Relaxed structures: R-3m Ca2AsI(0001) on I4/mmm Ba2ZrS4(101)

10 cells of Ca2AsI(0001) on 4 of Ba2ZrS4(101), with [2-1-10] along [11-1]; the film is strained by +1.7% and −2.7% in the plane and +0.5% along its normal. The learned potential PET-MAD placed the film on the substrate, for up to three pairs of terminations. DFT then relaxed up to 6 Å on each side of the interface, with the rest of the substrate held and the rest of the film rigid, and the same atoms of each slab alone.

The interface (30 As, 40 Ba, 60 Ca, 30 I, 80 S and 20 Zr atoms), relaxed in r2SCAN+rVV10:
260
Lattice="-2.4792 8.2626 0 -17.3547 -8.2626 0 0 0 60.48" pbc="T T F"
Ba -14.876 -3.473 7.382
Ba -7.439 4.789 7.382
S -17.118 -1.304 7.605
S -12.635 -1.3 7.614
S -7.201 -1.304 7.605
S -5.197 6.963 7.614
Ba -17.342 -7.878 8.719
Ba -9.905 0.384 8.719
Ba -14.882 0.515 8.925
Ba -4.965 0.515 8.925
S -17.036 -4.811 9.204
S -12.719 -4.755 9.236
S -9.598 3.451 9.204
S -5.282 3.508 9.236
S -9.92 -2.508 9.918
Zr -17.379 -2.351 9.867
Zr -7.462 -2.351 9.867
Zr -12.378 -2.326 9.877
S -2.482 5.755 9.918
Zr -4.94 5.936 9.877
S -14.881 -2.255 10.248
S -4.964 -2.255 10.248
S -17.473 0.112 10.879
S -7.556 0.112 10.879
S -12.28 0.162 10.868
S -2.364 0.162 10.868
Ba -14.905 -5.148 11.784
Ba -12.373 3.096 11.848
Ba -7.467 3.114 11.784
Ba -2.456 3.096 11.848
S -17.406 -3.069 12.353
S -7.489 -3.069 12.353
S -12.345 -3.049 12.36
S -4.908 5.214 12.36
Ba -14.875 -0.922 13.055
Ba -9.917 -0.922 13.055
Ba -4.958 -0.922 13.055
Ba -2.479 7.341 13.055
S -17.355 -6.26 13.975
S -14.875 2.003 13.975
S -9.917 2.003 13.975
S -4.958 2.003 13.975
Zr -17.355 -3.799 14.749
S -14.875 -3.799 14.749
Zr -12.396 -3.799 14.749
S -9.917 -3.799 14.749
Zr -9.917 4.464 14.749
S -7.438 4.463 14.749
Zr -4.958 4.463 14.749
S -2.479 4.463 14.749
S -17.355 -1.339 15.523
S -12.396 -1.339 15.523
S -7.438 -1.339 15.523
S -4.958 6.924 15.523
Ba -14.875 -6.676 16.443
Ba -12.396 1.586 16.443
Ba -7.438 1.586 16.443
Ba -2.479 1.586 16.443
S -17.355 -4.543 17.114
S -12.396 -4.543 17.114
S -9.917 3.72 17.114
S -4.958 3.72 17.114
Ba -14.875 -2.41 17.785
Ba -9.917 -2.41 17.785
Ba -7.438 5.853 17.785
Ba -2.479 5.853 17.785
S -17.355 -7.747 18.705
S -14.875 0.515 18.705
S -9.917 0.515 18.705
S -4.958 0.515 18.705
Zr -17.355 -5.287 19.479
S -14.875 -5.287 19.479
Zr -12.396 -5.287 19.479
S -12.396 2.976 19.479
Zr -9.917 2.976 19.479
S -7.438 2.976 19.479
Zr -4.958 2.976 19.479
S -2.479 2.976 19.479
S -17.355 -2.826 20.253
S -12.396 -2.826 20.253
S -7.438 -2.826 20.253
S -4.958 5.436 20.253
Ba -17.355 0.098 21.173
Ba -12.396 0.099 21.173
Ba -7.438 0.098 21.173
Ba -2.479 0.098 21.173
S -17.355 -6.031 21.844
S -14.875 2.232 21.844
S -9.917 2.232 21.844
S -4.958 2.232 21.844
Ba -14.875 -3.898 22.515
Ba -9.917 -3.898 22.515
Ba -7.438 4.365 22.515
Ba -2.479 4.365 22.515
S -14.875 -0.973 23.435
S -9.917 -0.973 23.435
S -4.958 -0.973 23.435
S -2.479 7.29 23.435
Zr -17.355 -6.775 24.209
S -14.875 -6.775 24.209
Zr -14.875 1.488 24.209
S -12.396 1.488 24.209
Zr -9.917 1.488 24.209
S -7.438 1.488 24.209
Zr -4.958 1.488 24.209
S -2.479 1.488 24.209
S -17.328 -4.281 24.91
S -12.392 -4.275 24.883
S -9.947 3.963 24.934
S -4.952 3.935 24.974
Ba -12.441 -1.322 25.761
Ba -4.93 6.907 25.781
Ba -7.406 -1.378 25.853
Ba -17.319 -1.344 25.883
S -5.024 0.662 26.495
S -17.312 -7.378 26.67
S -14.913 1.047 26.676
S -9.816 0.948 26.757
Ba -14.968 -5.295 27.003
Ba -12.29 2.828 27.078
Ba -2.482 2.756 27.114
Ba -7.279 2.883 27.183
S -10.05 -2.462 27.71
S -14.717 -2.311 27.764
S -2.496 5.719 27.773
S -7.255 5.877 27.952
S -2.351 -0.004 28.75
Zr -4.937 0.012 28.833
S -17.4 0.145 28.846
S -12.389 0.123 28.819
Zr -9.884 -0.407 28.935
Zr -14.885 0.07 28.937
Zr -2.401 7.79 28.952
S -7.441 -0.069 29.127
S -4.753 2.439 29.263
Ba -12.342 -3.118 29.779
Ba -4.926 5.311 29.948
S -15.078 2.091 30.392
I -18.117 -5.257 30.877
I -11.635 3.583 30.854
I -7.686 3.326 31.161
I -15.178 -1.859 31.288
S -10.537 -0.952 31.269
S -2.459 7.004 31.325
I -4.291 -0.556 31.632
Ca -11.579 -5.424 33.076
Ca -17.29 -0.361 33.116
Ca -1.476 0.499 33.062
Ca -15.976 -4.462 33.18
Ca -8.849 -2.03 33.243
Ca -2.588 4.743 33.206
Ca -12.764 -1.025 33.254
Ca -9.946 2.154 33.314
Ca -5.92 1.456 33.36
Ca -7.144 5.327 33.552
As -13.454 -3.63 34.467
As -14.779 0.515 34.624
As -3.374 2.219 34.586
As -16.505 -6.902 34.663
As -17.689 -2.762 34.75
As -4.61 6.278 34.66
As -6.472 -1.11 34.755
As -11.818 3.797 34.78
As -10.547 -0.281 34.88
As -7.646 2.969 35.031
Ca -14.1 -6.049 36.04
Ca -11.19 -2.804 36.144
Ca -15.281 -1.938 36.062
Ca -3.972 -0.247 36.08
Ca -1.003 3.009 36.117
Ca -2.234 7.174 36.134
Ca -12.447 1.376 36.198
Ca -5.137 3.852 36.201
Ca -8.218 0.506 36.321
Ca -9.52 4.695 36.276
I -11.753 -5.238 38.427
I -15.968 -4.411 38.427
I -8.778 -1.933 38.427
I -12.992 -1.106 38.427
I -17.207 -0.28 38.427
I -1.588 0.546 38.427
I -5.803 1.372 38.427
I -10.017 2.199 38.427
I -2.828 4.677 38.427
I -7.042 5.504 38.427
Ca -16.537 -6.902 40.695
Ca -9.347 -4.423 40.695
Ca -13.562 -3.597 40.695
Ca -17.776 -2.771 40.695
Ca -6.372 -1.118 40.695
Ca -10.587 -0.292 40.695
Ca -14.801 0.534 40.695
Ca -3.397 2.187 40.695
Ca -7.612 3.013 40.695
Ca -4.636 6.318 40.695
As -14.151 -6.065 42.148
As -11.176 -2.76 42.148
As -15.39 -1.934 42.148
As -3.986 -0.281 42.148
As -8.201 0.545 42.148
As -12.415 1.371 42.148
As -1.011 3.024 42.148
As -5.226 3.85 42.148
As -9.44 4.676 42.148
As -2.25 7.155 42.148
Ca -11.764 -5.229 43.599
Ca -15.979 -4.403 43.599
Ca -8.789 -1.924 43.599
Ca -13.004 -1.098 43.599
Ca -17.218 -0.272 43.599
Ca -1.599 0.554 43.599
Ca -5.814 1.381 43.599
Ca -10.029 2.207 43.599
Ca -2.839 4.686 43.599
Ca -7.054 5.512 43.599
I -16.546 -6.89 45.866
I -9.356 -4.411 45.866
I -13.571 -3.585 45.866
I -17.786 -2.759 45.866
I -6.381 -1.106 45.866
I -10.596 -0.28 45.866
I -14.811 0.546 45.866
I -3.406 2.199 45.866
I -7.621 3.025 45.866
I -4.646 6.33 45.866
Ca -15.441 -1.89 48.078
Ca -4.036 -0.237 48.078
Ca -12.466 1.415 48.078
Ca -1.061 3.068 48.078
Ca -9.491 4.72 48.078
Ca -14.109 -6.106 48.164
Ca -11.134 -2.801 48.164
Ca -8.159 0.504 48.164
Ca -5.184 3.81 48.164
Ca -2.209 7.114 48.164
As -15.992 -4.39 49.446
As -13.016 -1.085 49.446
As -1.612 0.567 49.446
As -10.041 2.22 49.446
As -7.066 5.525 49.446
As -11.776 -5.221 49.684
As -8.801 -1.916 49.684
As -17.231 -0.263 49.684
As -5.826 1.389 49.684
As -2.851 4.694 49.684
Ca -16.682 -6.766 50.927
Ca -13.707 -3.461 50.927
Ca -10.732 -0.155 50.927
Ca -7.756 3.15 50.927
Ca -4.781 6.455 50.927
Ca -17.711 -2.831 51.128
Ca -6.307 -1.179 51.128
Ca -14.736 0.474 51.128
Ca -3.331 2.126 51.128
Ca -11.761 3.779 51.128
I -15.34 -1.977 53.153
I -3.935 -0.325 53.153
I -12.365 1.328 53.153
I -0.96 2.98 53.153
I -9.39 4.633 53.153

The strained slab of R-3m Ca2AsI(0001) alone (30 As, 60 Ca and 30 I atoms), relaxed in r2SCAN+rVV10:
120
Lattice="-2.4792 8.2626 0 -17.3547 -8.2626 0 0 0 35.84" pbc="T T F"
I -15.403 -1.834 6.917
I -3.998 -0.181 6.917
I -12.427 1.471 6.917
I -1.023 3.123 6.917
I -9.452 4.776 6.917
Ca -15.999 -4.292 8.947
Ca -13.024 -0.987 8.947
Ca -1.619 0.665 8.947
Ca -10.049 2.318 8.947
Ca -7.073 5.623 8.947
Ca -11.572 -5.316 9.154
Ca -8.597 -2.011 9.154
Ca -17.026 -0.358 9.154
Ca -5.621 1.294 9.154
Ca -2.646 4.599 9.154
As -16.478 -6.861 10.374
As -13.503 -3.556 10.374
As -10.527 -0.251 10.374
As -7.552 3.054 10.374
As -4.577 6.359 10.374
As -9.288 -4.384 10.618
As -17.718 -2.732 10.618
As -6.313 -1.079 10.618
As -14.742 0.573 10.618
As -3.338 2.226 10.618
Ca -14.143 -5.977 11.892
Ca -11.168 -2.672 11.892
Ca -8.193 0.633 11.892
Ca -5.217 3.938 11.892
Ca -2.242 7.243 11.892
Ca -15.295 -1.927 11.98
Ca -3.89 -0.274 11.98
Ca -12.32 1.378 11.98
Ca -0.915 3.031 11.98
Ca -9.345 4.683 11.98
I -11.707 -5.189 14.2
I -15.922 -4.363 14.2
I -8.732 -1.885 14.2
I -12.947 -1.058 14.2
I -17.161 -0.232 14.2
I -1.542 0.594 14.2
I -5.757 1.421 14.2
I -9.972 2.247 14.2
I -2.782 4.726 14.2
I -6.996 5.552 14.2
Ca -16.491 -6.854 16.468
Ca -9.301 -4.375 16.468
Ca -13.516 -3.549 16.468
Ca -17.731 -2.723 16.468
Ca -6.326 -1.07 16.468
Ca -10.541 -0.244 16.468
Ca -14.755 0.583 16.468
Ca -3.351 2.235 16.468
Ca -7.566 3.061 16.468
Ca -4.591 6.366 16.468
As -14.105 -6.017 17.921
As -11.13 -2.712 17.921
As -15.344 -1.886 17.921
As -3.94 -0.233 17.921
As -8.155 0.593 17.921
As -12.369 1.419 17.921
As -0.965 3.072 17.921
As -5.18 3.898 17.921
As -9.394 4.724 17.921
As -2.204 7.203 17.921
Ca -11.718 -5.181 19.372
Ca -15.933 -4.355 19.372
Ca -8.743 -1.876 19.372
Ca -12.958 -1.05 19.372
Ca -17.172 -0.224 19.372
Ca -1.553 0.603 19.372
Ca -5.768 1.429 19.372
Ca -9.983 2.255 19.372
Ca -2.793 4.734 19.372
Ca -7.008 5.56 19.372
I -16.5 -6.842 21.639
I -9.31 -4.363 21.639
I -13.525 -3.537 21.639
I -17.74 -2.711 21.639
I -6.335 -1.058 21.639
I -10.55 -0.232 21.639
I -14.765 0.594 21.639
I -3.36 2.247 21.639
I -7.575 3.073 21.639
I -4.6 6.378 21.639
Ca -14.063 -6.057 23.938
Ca -11.088 -2.752 23.938
Ca -15.395 -1.842 23.852
Ca -3.99 -0.189 23.852
Ca -8.113 0.553 23.938
Ca -12.42 1.463 23.852
Ca -1.015 3.116 23.852
Ca -5.138 3.858 23.938
Ca -9.445 4.769 23.852
Ca -2.163 7.163 23.938
As -15.946 -4.342 25.22
As -12.97 -1.037 25.22
As -1.566 0.615 25.22
As -9.995 2.268 25.22
As -7.02 5.573 25.22
As -11.73 -5.173 25.457
As -8.755 -1.867 25.457
As -17.185 -0.215 25.457
As -5.78 1.438 25.457
As -2.805 4.743 25.457
Ca -16.636 -6.717 26.7
Ca -13.661 -3.412 26.7
Ca -10.686 -0.107 26.7
Ca -7.71 3.198 26.7
Ca -4.735 6.503 26.7
Ca -17.665 -2.783 26.902
Ca -6.261 -1.131 26.902
Ca -14.69 0.522 26.902
Ca -3.286 2.174 26.902
Ca -11.715 3.827 26.902
I -15.294 -1.929 28.927
I -3.889 -0.277 28.927
I -12.319 1.376 28.927
I -0.914 3.029 28.927
I -9.344 4.681 28.927

The interface (30 As, 40 Ba, 60 Ca, 30 I, 80 S and 20 Zr atoms), relaxed in r2SCAN+rVV10:
260
Lattice="-2.4792 8.2626 0 -17.3547 -8.2626 0 0 0 60.48" pbc="T T F"
S -17.314 -1.345 7.056
S -7.397 -1.345 7.056
Ba -17.073 -7.827 8.205
Ba -9.635 0.436 8.205
Ba -15.144 0.503 8.277
Ba -5.227 0.503 8.277
S -17.271 -4.947 8.982
S -9.833 3.316 8.982
S -12.438 -4.857 9.097
S -5.001 3.405 9.097
Zr -17.336 -2.509 9.188
Zr -7.419 -2.509 9.188
S -9.926 -2.388 9.439
S -2.489 5.875 9.439
S -14.851 -2.302 9.499
S -4.934 -2.302 9.499
Zr -12.393 -2.461 9.611
S -12.363 0.141 9.586
S -2.446 0.141 9.586
Zr -4.956 5.802 9.611
S -17.372 0.098 10.405
S -7.455 0.098 10.405
Ba -12.313 3.034 11.118
Ba -2.396 3.034 11.118
Ba -14.923 -5.172 11.245
Ba -7.485 3.091 11.245
S -17.367 -3.039 11.82
S -7.45 -3.039 11.82
S -12.386 -2.709 11.957
S -4.949 5.553 11.957
Ba -15.052 -0.953 12.568
Ba -9.742 -0.951 12.565
Ba -5.135 -0.953 12.568
Ba -2.304 7.312 12.565
S -17.355 -6.26 13.431
S -14.875 2.003 13.431
S -9.917 2.003 13.431
S -4.958 2.003 13.431
Zr -17.355 -3.799 14.205
S -14.875 -3.799 14.205
Zr -12.396 -3.799 14.205
S -9.917 -3.799 14.205
Zr -9.917 4.464 14.205
S -7.438 4.463 14.205
Zr -4.958 4.463 14.205
S -2.479 4.463 14.205
S -17.355 -1.339 14.978
S -12.396 -1.339 14.978
S -7.438 -1.339 14.978
S -4.958 6.924 14.978
Ba -14.875 -6.676 15.899
Ba -12.396 1.586 15.899
Ba -7.438 1.586 15.899
Ba -2.479 1.586 15.899
S -17.355 -4.543 16.57
S -12.396 -4.543 16.57
S -9.917 3.72 16.57
S -4.958 3.72 16.57
Ba -14.875 -2.41 17.241
Ba -9.917 -2.41 17.241
Ba -7.438 5.853 17.241
Ba -2.479 5.853 17.241
S -17.355 -7.747 18.161
S -14.875 0.515 18.161
S -9.917 0.515 18.161
S -4.958 0.515 18.161
Zr -17.355 -5.287 18.934
S -14.875 -5.287 18.934
Zr -12.396 -5.287 18.934
S -12.396 2.976 18.934
Zr -9.917 2.976 18.934
S -7.438 2.976 18.934
Zr -4.958 2.976 18.934
S -2.479 2.976 18.934
S -17.355 -2.826 19.708
S -12.396 -2.826 19.708
S -7.438 -2.826 19.708
S -4.958 5.436 19.708
Ba -17.355 0.098 20.629
Ba -12.396 0.099 20.629
Ba -7.438 0.098 20.629
Ba -2.479 0.098 20.629
S -17.355 -6.031 21.3
S -14.875 2.232 21.3
S -9.917 2.232 21.3
S -4.958 2.232 21.3
Ba -14.875 -3.898 21.971
Ba -9.917 -3.898 21.971
Ba -7.438 4.365 21.971
Ba -2.479 4.365 21.971
S -14.875 -0.973 22.891
S -9.917 -0.973 22.891
S -4.958 -0.973 22.891
S -2.479 7.29 22.891
Zr -17.355 -6.775 23.665
S -14.875 -6.775 23.665
Zr -14.875 1.488 23.665
S -12.396 1.488 23.665
Zr -9.917 1.488 23.665
S -7.438 1.488 23.665
Zr -4.958 1.488 23.665
S -2.479 1.488 23.665
S -17.355 -4.314 24.438
S -12.396 -4.314 24.438
S -9.917 3.948 24.438
S -4.958 3.948 24.438
Ba -17.288 -1.362 25.333
Ba -12.466 -1.346 25.343
Ba -5.042 6.924 25.297
Ba -7.365 -1.337 25.359
S -17.319 -7.631 25.984
S -9.931 0.583 25.954
S -14.892 0.652 26.04
S -4.961 0.718 26.053
Ba -14.852 -5.401 26.628
Ba -7.406 2.917 26.612
Ba -2.489 2.891 26.637
Ba -12.452 2.951 26.629
S -14.878 -2.394 27.544
S -5.036 -2.349 27.603
S -9.946 -2.323 27.835
S -2.439 5.834 27.753
Zr -17.372 -8.125 28.329
S -2.486 -0.007 28.339
S -7.427 0.17 28.432
Zr -9.927 0.29 28.351
S -17.39 0.071 28.537
S -12.393 0.114 28.54
Zr -14.881 0.199 28.628
S -9.96 2.713 28.58
S -12.403 -5.637 28.692
Zr -4.952 0.241 28.697
S -17.509 -5.746 28.893
S -4.743 2.632 28.852
Ba -17.17 -2.835 29.546
Ba -5.177 5.488 29.493
Ba -12.552 -2.779 29.607
Ba -7.39 -2.709 29.616
S -14.935 -0.956 30.978
S -4.899 -0.63 31.176
I -7.402 3.479 31.207
I -10.008 -4.458 31.434
I -9.642 -0.089 31.404
I -2.71 7.135 31.39
I -14.779 -5.51 31.466
Ca -6.612 1.148 33.241
Ca -2.501 0.355 33.315
Ca -17.839 -0.14 33.454
Ca -7.766 5.527 33.459
Ca -13.888 -1.13 33.577
Ca -10.834 2.108 33.618
Ca -3.565 4.671 33.569
Ca -12.477 -5.285 33.674
Ca -16.592 -4.496 33.69
Ca -9.626 -2.162 33.726
As -4.217 2.137 34.776
As -17.388 -6.95 34.907
As -18.525 -2.755 34.875
As -7.185 -1.196 34.946
As -8.401 2.926 34.941
As -11.453 -0.37 35.017
As -5.42 6.276 34.961
As -14.32 -3.589 35.115
As -15.613 0.543 35.099
As -10.141 -4.529 35.264
Ca -1.855 2.976 36.328
Ca -6.061 3.755 36.337
Ca -4.82 -0.286 36.357
Ca -9.008 0.503 36.399
Ca -3.038 7.155 36.377
Ca -14.996 -6.087 36.502
Ca -16.21 -1.937 36.472
Ca -10.162 4.598 36.47
Ca -11.973 -2.784 36.557
Ca -13.216 1.283 36.56
I -12.568 -5.275 38.698
I -16.783 -4.449 38.698
I -9.593 -1.97 38.698
I -13.807 -1.144 38.698
I -18.022 -0.318 38.698
I -2.403 0.508 38.698
I -6.618 1.335 38.698
I -10.832 2.161 38.698
I -3.643 4.64 38.698
I -7.857 5.466 38.698
Ca -17.352 -6.94 40.965
Ca -10.162 -4.461 40.965
Ca -14.377 -3.635 40.965
Ca -18.591 -2.808 40.965
Ca -7.187 -1.156 40.965
Ca -11.402 -0.33 40.965
Ca -15.616 0.497 40.965
Ca -4.212 2.149 40.965
Ca -8.427 2.975 40.965
Ca -5.451 6.28 40.965
As -14.966 -6.103 42.418
As -7.776 -3.624 42.418
As -11.991 -2.798 42.418
As -16.205 -1.972 42.418
As -4.801 -0.319 42.418
As -9.016 0.507 42.418
As -13.23 1.333 42.418
As -1.826 2.986 42.418
As -6.04 3.812 42.418
As -3.065 7.117 42.418
Ca -12.579 -5.267 43.87
Ca -16.794 -4.441 43.87
Ca -9.604 -1.962 43.87
Ca -13.819 -1.136 43.87
Ca -18.033 -0.309 43.87
Ca -2.414 0.517 43.87
Ca -6.629 1.343 43.87
Ca -10.844 2.169 43.87
Ca -3.654 4.648 43.87
Ca -7.869 5.474 43.87
I -17.361 -6.928 46.136
I -10.171 -4.449 46.136
I -14.386 -3.623 46.136
I -18.601 -2.797 46.136
I -7.196 -1.144 46.136
I -11.411 -0.318 46.136
I -15.626 0.508 46.136
I -4.221 2.161 46.136
I -8.436 2.987 46.136
I -5.461 6.292 46.136
Ca -15.016 -6.059 48.349
Ca -12.041 -2.754 48.349
Ca -9.066 0.551 48.349
Ca -6.091 3.856 48.349
Ca -3.116 7.161 48.349
Ca -7.735 -3.664 48.435
Ca -16.164 -2.012 48.435
Ca -4.76 -0.359 48.435
Ca -13.189 1.293 48.435
Ca -1.784 2.946 48.435
As -12.592 -5.254 49.717
As -9.617 -1.949 49.717
As -18.046 -0.297 49.717
As -6.642 1.356 49.717
As -3.667 4.661 49.717
As -16.806 -4.432 49.955
As -13.831 -1.127 49.955
As -2.426 0.525 49.955
As -10.856 2.178 49.955
As -7.881 5.483 49.955
Ca -10.307 -4.324 51.197
Ca -18.736 -2.672 51.197
Ca -7.332 -1.019 51.197
Ca -15.761 0.633 51.197
Ca -4.357 2.286 51.197
Ca -17.287 -7 51.399
Ca -14.311 -3.695 51.399
Ca -11.336 -0.39 51.399
Ca -8.361 2.915 51.399
Ca -5.386 6.22 51.399
I -14.915 -6.146 53.424
I -11.94 -2.841 53.424
I -8.965 0.464 53.424
I -5.99 3.769 53.424
I -3.015 7.074 53.424

The interface (30 As, 40 Ba, 60 Ca, 30 I, 80 S and 20 Zr atoms), relaxed in r2SCAN+rVV10:
260
Lattice="-2.4792 8.2626 0 -17.3547 -8.2626 0 0 0 60.48" pbc="T T F"
Ba -14.938 2.041 7.272
Ba -5.021 2.041 7.272
S -14.875 -0.97 7.671
S -4.958 -0.97 7.671
S -12.327 -3.349 7.926
S -4.889 4.914 7.926
S -17.427 -3.418 8.002
S -7.51 -3.418 8.002
S -9.923 -0.651 8.146
S -2.486 7.612 8.146
Zr -17.37 -1.071 8.371
Zr -7.453 -1.071 8.371
Zr -12.389 -0.933 8.409
Zr -2.472 -0.933 8.409
S -14.642 -6.772 9.211
S -12.658 1.515 9.158
S -7.204 1.491 9.211
S -2.741 1.515 9.158
Ba -14.92 -3.776 10.03
Ba -7.483 4.487 10.03
Ba -9.894 -3.749 10.068
Ba -2.457 4.513 10.068
S -17.302 -1.483 10.749
S -12.452 -1.491 10.736
S -7.385 -1.482 10.749
S -5.015 6.771 10.736
Ba -17.32 -7.678 11.305
Ba -9.882 0.585 11.305
Ba -14.893 0.569 11.48
Ba -4.976 0.569 11.48
S -17.355 -4.772 12.326
S -12.396 -4.772 12.326
S -9.917 3.491 12.326
S -4.958 3.491 12.326
Zr -17.355 -2.311 13.1
S -14.875 -2.311 13.1
Zr -12.396 -2.311 13.1
S -9.917 -2.311 13.1
Zr -7.438 -2.311 13.1
S -4.958 -2.311 13.1
Zr -4.958 5.951 13.1
S -2.479 5.951 13.1
S -17.355 0.149 13.874
S -12.396 0.149 13.874
S -7.438 0.149 13.874
S -2.479 0.149 13.874
Ba -14.875 -5.188 14.794
Ba -12.396 3.074 14.794
Ba -7.438 3.074 14.794
Ba -2.479 3.074 14.794
S -17.355 -3.055 15.465
S -12.396 -3.055 15.465
S -7.438 -3.055 15.465
S -4.958 5.207 15.465
Ba -14.875 -0.922 16.136
Ba -9.917 -0.922 16.136
Ba -4.958 -0.922 16.136
Ba -2.479 7.341 16.136
S -17.355 -6.26 17.056
S -14.875 2.003 17.056
S -9.917 2.003 17.056
S -4.958 2.003 17.056
Zr -17.355 -3.799 17.83
S -14.875 -3.799 17.83
Zr -12.396 -3.799 17.83
S -9.917 -3.799 17.83
Zr -9.917 4.464 17.83
S -7.438 4.463 17.83
Zr -4.958 4.463 17.83
S -2.479 4.463 17.83
S -17.355 -1.339 18.604
S -12.396 -1.339 18.604
S -7.438 -1.339 18.604
S -4.958 6.924 18.604
Ba -14.875 -6.676 19.524
Ba -12.396 1.586 19.524
Ba -7.438 1.586 19.524
Ba -2.479 1.586 19.524
S -17.355 -4.543 20.195
S -12.396 -4.543 20.195
S -9.917 3.72 20.195
S -4.958 3.72 20.195
Ba -14.875 -2.41 20.866
Ba -9.917 -2.41 20.866
Ba -7.438 5.853 20.866
Ba -2.479 5.853 20.866
S -17.355 -7.747 21.786
S -14.875 0.515 21.786
S -9.917 0.515 21.786
S -4.958 0.515 21.786
Zr -17.355 -5.287 22.56
S -14.875 -5.287 22.56
Zr -12.396 -5.287 22.56
S -12.396 2.976 22.56
Zr -9.917 2.976 22.56
S -7.438 2.976 22.56
Zr -4.958 2.976 22.56
S -2.479 2.976 22.56
S -17.355 -2.826 23.334
S -12.396 -2.826 23.334
S -7.438 -2.826 23.334
S -4.958 5.436 23.334
Ba -17.355 0.098 24.254
Ba -12.396 0.099 24.254
Ba -7.438 0.098 24.254
Ba -2.479 0.098 24.254
S -17.272 -6.088 24.922
S -5.036 2.126 24.907
S -14.964 2.172 24.91
S -9.847 2.233 24.963
Ba -2.442 4.408 25.441
Ba -14.917 -3.918 25.503
Ba -9.873 -3.859 25.471
Ba -7.411 4.348 25.55
S -14.914 -0.937 26.475
S -5.059 -0.952 26.594
S -9.813 -0.887 26.586
S -2.356 7.383 26.695
S -12.42 1.512 27.016
S -2.45 1.512 27.029
S -14.855 -6.588 27.416
Zr -4.967 1.542 27.435
Zr -14.896 1.567 27.36
Zr -17.326 -6.628 27.494
Zr -9.919 1.608 27.481
S -7.446 1.712 27.554
S -4.761 4.091 27.677
S -12.201 -4.223 27.782
S -17.523 -4.097 27.752
S -10.188 4.106 27.981
Ba -12.439 -1.257 28.455
Ba -17.19 -1.186 28.586
Ba -4.888 7.049 28.57
Ba -7.46 -1.178 28.664
Ba -2.526 3.204 29.615
Ba -12.549 3.006 29.719
S -10.488 0.841 29.776
S -4.516 0.765 29.766
S -17.61 -7.07 29.939
S -14.631 0.619 29.867
I -14.465 -4.809 30.979
I -2.057 6.251 31.079
I -10.65 -2.35 31.299
I -5.475 4.516 31.336
I -7.623 1.08 31.496
Ca -16.482 -6.342 32.911
Ca -14.869 1.143 32.889
Ca -10.308 0.31 33.086
Ca -13.467 -3.087 33.249
Ca -4.542 6.768 33.362
Ca -17.743 -2.298 33.527
Ca -3.545 2.838 33.515
Ca -7.462 3.501 33.497
Ca -9.254 -3.756 33.611
Ca -6.269 -0.465 33.636
As -12.907 -0.51 34.474
As -17.131 0.281 34.551
As -1.498 1.107 34.563
As -11.668 -4.761 34.694
As -15.854 -3.924 34.772
As -9.913 2.728 34.78
As -8.694 -1.341 34.933
As -6.927 6.039 34.888
As -2.752 5.206 34.968
As -5.694 1.931 35.093
Ca -15.24 -1.359 36.049
Ca -14.024 -5.608 36.121
Ca -19.468 -0.486 36.149
Ca -12.336 1.81 36.099
Ca -18.203 -4.786 36.204
Ca -11.184 -2.189 36.158
Ca -6.85 -3.061 36.316
Ca -3.766 0.239 36.285
Ca -8.147 1.09 36.373
Ca -5.12 4.422 36.416
I -16.429 -6.366 38.487
I -9.239 -3.887 38.487
I -13.454 -3.061 38.487
I -17.669 -2.235 38.487
I -6.264 -0.582 38.487
I -10.479 0.244 38.487
I -14.694 1.07 38.487
I -3.289 2.723 38.487
I -7.504 3.549 38.487
I -4.529 6.854 38.487
Ca -11.645 -4.702 40.755
Ca -15.86 -3.876 40.755
Ca -8.67 -1.397 40.755
Ca -12.885 -0.571 40.755
Ca -17.099 0.256 40.755
Ca -1.48 1.082 40.755
Ca -5.695 1.908 40.755
Ca -9.91 2.734 40.755
Ca -2.72 5.213 40.755
Ca -6.935 6.04 40.755
As -14.031 -5.539 42.208
As -18.246 -4.713 42.208
As -6.841 -3.06 42.208
As -11.056 -2.234 42.208
As -15.271 -1.407 42.208
As -19.486 -0.581 42.208
As -3.866 0.245 42.208
As -8.081 1.071 42.208
As -12.296 1.898 42.208
As -5.106 4.376 42.208
Ca -16.418 -6.375 43.659
Ca -9.228 -3.896 43.659
Ca -13.443 -3.069 43.659
Ca -17.657 -2.243 43.659
Ca -6.253 -0.591 43.659
Ca -10.468 0.236 43.659
Ca -14.682 1.062 43.659
Ca -3.278 2.714 43.659
Ca -7.493 3.541 43.659
Ca -4.518 6.846 43.659
I -11.636 -4.714 45.926
I -15.851 -3.887 45.926
I -8.661 -1.409 45.926
I -12.876 -0.582 45.926
I -17.09 0.244 45.926
I -1.471 1.07 45.926
I -5.686 1.896 45.926
I -9.9 2.723 45.926
I -2.711 5.201 45.926
I -6.925 6.028 45.926
Ca -13.981 -5.583 48.139
Ca -11.006 -2.278 48.139
Ca -19.435 -0.625 48.139
Ca -8.031 1.027 48.139
Ca -5.056 4.332 48.139
Ca -18.287 -4.672 48.225
Ca -6.883 -3.019 48.225
Ca -15.312 -1.367 48.225
Ca -3.908 0.286 48.225
Ca -12.337 1.938 48.225
As -16.405 -6.387 49.507
As -13.43 -3.082 49.507
As -10.455 0.223 49.507
As -7.48 3.528 49.507
As -4.505 6.833 49.507
As -9.216 -3.904 49.744
As -17.645 -2.252 49.744
As -6.241 -0.599 49.744
As -14.67 1.053 49.744
As -3.266 2.706 49.744
Ca -15.715 -4.012 50.987
Ca -12.74 -0.707 50.987
Ca -1.335 0.945 50.987
Ca -9.765 2.598 50.987
Ca -6.79 5.903 50.987
Ca -11.71 -4.641 51.189
Ca -8.736 -1.336 51.189
Ca -17.165 0.316 51.189
Ca -5.76 1.969 51.189
Ca -2.785 5.274 51.189
I -14.082 -5.495 53.213
I -11.107 -2.19 53.213
I -19.536 -0.538 53.213
I -8.131 1.115 53.213
I -5.156 4.42 53.213
